Relaxed crystal structures

ScNi6Si4 (P-6m2), relaxed in r2SCAN:
{"group": "P-6m2", "cell": {"a": 6.535, "c": 3.578}, "sites": [["Sc", "1a", 0, 0, 0], ["Ni", "3j", 0.5348, 0.4652, 0], ["Ni", "3k", 0.2025, 0.7975, 0.5], ["Si", "1c", "1/3", "2/3", 0], ["Si", "3k", 0.8078, 0.1922, 0.5]]}

Ni7Al6Si2 (R-3m), relaxed in r2SCAN:
{"group": "R-3m", "cell": {"a": 7.953, "c": 9.851}, "sites": [["Ni", "3b", 0, 0, 0.5], ["Ni", "9e", 0.5, 0, 0], ["Ni", "9d", 0.5, 0, 0.5], ["Si", "6c", 0, 0, 0.2496], ["Al", "18h", 0.162, 0.838, 0.0823]]}

Ta4Ni7Al4 (P-43m), relaxed in r2SCAN:
{"group": "P-43m", "cell": {"a": 5.888}, "sites": [["Ni", "1b", 0.5, 0.5, 0.5], ["Ni", "3c", 0, 0.5, 0.5], ["Ni", "3d", 0.5, 0, 0], ["Ta", "4e", 0.2404, 0.2404, 0.2404], ["Al", "4e", 0.7474, 0.7474, 0.7474]]}

Ni6Ru2Al7Si2 (P-31m), relaxed in r2SCAN:
{"group": "P-31m", "cell": {"a": 6.981, "c": 4.971}, "sites": [["Ru", "2c", "1/3", "2/3", 0], ["Ni", "6k", 0.3459, 0, 0.3419], ["Al", "6k", 0.3169, 0, 0.8353], ["Al", "1b", 0, 0, 0.5], ["Si", "2d", "1/3", "2/3", 0.5]]}

Hf5Co2Ni10 (Imm2), relaxed in r2SCAN:
{"group": "Imm2", "cell": {"a": 4.779, "b": 14.386, "c": 6.834}, "sites": [["Hf", "4d", 0, 0.3326, 0], ["Hf", "4d", 0, 0.1422, 0.2094], ["Hf", "2b", 0, 0.5, 0.2883], ["Ni", "4d", 0, 0.0849, 0.6223], ["Co", "4d", 0, 0.2502, 0.6159], ["Ni", "4d", 0, 0.417, 0.6283], ["Ni", "8e", 0.2545, 0.173, 0.8639], ["Ni", "4c", 0.2579, 0, 0.3876]]}

Zr4Ni7Si8 (P-42m), relaxed in PBEsol:
{"group": "P-42m", "cell": {"a": 5.277, "c": 9.43}, "sites": [["Zr", "4n", 0.2544, 0.2544, 0.754], ["Ni", "1d", 0.5, 0.5, 0], ["Ni", "2e", 0.5, 0, 0], ["Ni", "1c", 0, 0, 0.5], ["Ni", "1b", 0.5, 0.5, 0.5], ["Ni", "2f", 0.5, 0, 0.5], ["Si", "4n", 0.2294, 0.2294, 0.1186], ["Si", "4n", 0.2492, 0.2492, 0.367]]}

Hf3Ni6Si8 (P4/mmm), relaxed in r2SCAN:
{"group": "P4/mmm", "cell": {"a": 3.76, "c": 16.405}, "sites": [["Hf", "1b", 0, 0, 0.5], ["Hf", "2h", 0.5, 0.5, 0.2137], ["Ni", "2g", 0, 0, 0.1422], ["Ni", "4i", 0, 0.5, 0.3551], ["Si", "4i", 0, 0.5, 0.0717], ["Si", "2g", 0, 0, 0.2769], ["Si", "2h", 0.5, 0.5, 0.4295]]}

Ni7Al6Si2 (R-3m), relaxed in r2SCAN:
{"group": "R-3m", "cell": {"a": 4.015, "c": 38.823}, "sites": [["Ni", "3b", 0, 0, 0.5], ["Ni", "6c", 0, 0, 0.1245], ["Ni", "6c", 0, 0, 0.255], ["Ni", "6c", 0, 0, 0.3718], ["Al", "6c", 0, 0, 0.0602], ["Al", "6c", 0, 0, 0.1885], ["Al", "6c", 0, 0, 0.4365], ["Si", "6c", 0, 0, 0.3141]]}

Ni6Ru2Al7Si2 (P-3m1), relaxed in r2SCAN:
{"group": "P-3m1", "cell": {"a": 4.063, "c": 14.865}, "sites": [["Si", "2d", "1/3", "2/3", 0.0529], ["Ru", "2d", "1/3", "2/3", 0.8915], ["Al", "2c", 0, 0, 0.1637], ["Ni", "2d", "1/3", "2/3", 0.219], ["Al", "2d", "1/3", "2/3", 0.7194], ["Ni", "2c", 0, 0, 0.3323], ["Al", "2d", "1/3", "2/3", 0.3883], ["Ni", "2d", "1/3", "2/3", 0.5542], ["Al", "1b", 0, 0, 0.5]]}

Ni8IrAl8Si2 (R-3m), relaxed in r2SCAN:
{"group": "R-3m", "cell": {"a": 4.052, "c": 48.971}, "sites": [["Ir", "3b", 0, 0, 0.5], ["Ni", "6c", 0, 0, 0.0977], ["Ni", "6c", 0, 0, 0.2007], ["Ni", "6c", 0, 0, 0.3028], ["Ni", "6c", 0, 0, 0.3949], ["Al", "6c", 0, 0, 0.0474], ["Al", "6c", 0, 0, 0.1479], ["Al", "6c", 0, 0, 0.2517], ["Al", "6c", 0, 0, 0.447], ["Si", "6c", 0, 0, 0.3484]]}

Ni7Ir2Al8Si2 (R-3m), relaxed in r2SCAN:
{"group": "R-3m", "cell": {"a": 4.078, "c": 49.387}, "sites": [["Ni", "3b", 0, 0, 0.5], ["Ni", "6c", 0, 0, 0.0982], ["Ir", "6c", 0, 0, 0.2012], ["Ni", "6c", 0, 0, 0.3032], ["Ni", "6c", 0, 0, 0.3944], ["Al", "6c", 0, 0, 0.0473], ["Al", "6c", 0, 0, 0.1494], ["Al", "6c", 0, 0, 0.2532], ["Al", "6c", 0, 0, 0.4461], ["Si", "6c", 0, 0, 0.3484]]}

Ni8IrAl8Si2 (R-3m), relaxed in PBEsol:
{"group": "R-3m", "cell": {"a": 4.051, "c": 48.928}, "sites": [["Ir", "3b", 0, 0, 0.5], ["Ni", "6c", 0, 0, 0.0976], ["Ni", "6c", 0, 0, 0.2007], ["Ni", "6c", 0, 0, 0.3027], ["Ni", "6c", 0, 0, 0.395], ["Al", "6c", 0, 0, 0.0472], ["Al", "6c", 0, 0, 0.1479], ["Al", "6c", 0, 0, 0.2517], ["Al", "6c", 0, 0, 0.447], ["Si", "6c", 0, 0, 0.3484]]}

Ni8IrAl8Si2 (R3m), relaxed in r2SCAN:
{"group": "R3m", "cell": {"a": 4.049, "c": 49.189}, "sites": [["Si", "3a", 0, 0, 0.3484], ["Ir", "3a", 0, 0, 0.6986], ["Al", "3a", 0, 0, 0.0506], ["Ni", "3a", 0, 0, 0.3989], ["Al", "3a", 0, 0, 0.7517], ["Ni", "3a", 0, 0, 0.1011], ["Al", "3a", 0, 0, 0.4508], ["Ni", "3a", 0, 0, 0.8018], ["Al", "3a", 0, 0, 0.1512], ["Ni", "3a", 0, 0, 0.5014], ["Al", "3a", 0, 0, 0.852], ["Ni", "3a", 0, 0, 0.2013], ["Al", "3a", 0, 0, 0.5521], ["Ni", "3a", 0, 0, 0.9023], ["Al", "3a", 0, 0, 0.2514], ["Ni", "3a", 0, 0, 0.6037], ["Al", "3a", 0, 0, 0.9527], ["Ni", "3a", 0, 0, 0.3023], ["Si", "3a", 0, 0, 0.6503]]}
